Relaxed surfaces of ScN (Fm-3m)

Miller indices refer to the conventional cell with roughly a = 4.5 Å. A slab's termination, or an adsorbate's site, needn't be the most stable one. Unless it was free, the lattice is the bulk crystal's, which may come from another functional.

A (100) slab (10 N and 10 Sc atoms), relaxed in r2SCAN+rVV10 with the first 4 atoms held:
20
Lattice="3.1744 0 0 0 3.1744 0 0 0 35.102" pbc="T T F"
Sc 0 0 16.429
N 1.587 1.587 16.429
N 0 0 18.673
Sc 1.587 1.587 18.673
Sc 0 0 7.508
N 1.587 1.587 7.503
N 0 0 9.686
Sc 1.587 1.587 9.693
Sc 0 0 11.941
N 1.587 1.587 11.942
N 0 0 14.184
Sc 1.587 1.587 14.184
Sc 0 0 20.918
N 1.587 1.587 20.918
N 0 0 23.16
Sc 1.587 1.587 23.161
Sc 0 0 25.409
N 1.587 1.587 25.416
N 0 0 27.599
Sc 1.587 1.587 27.594
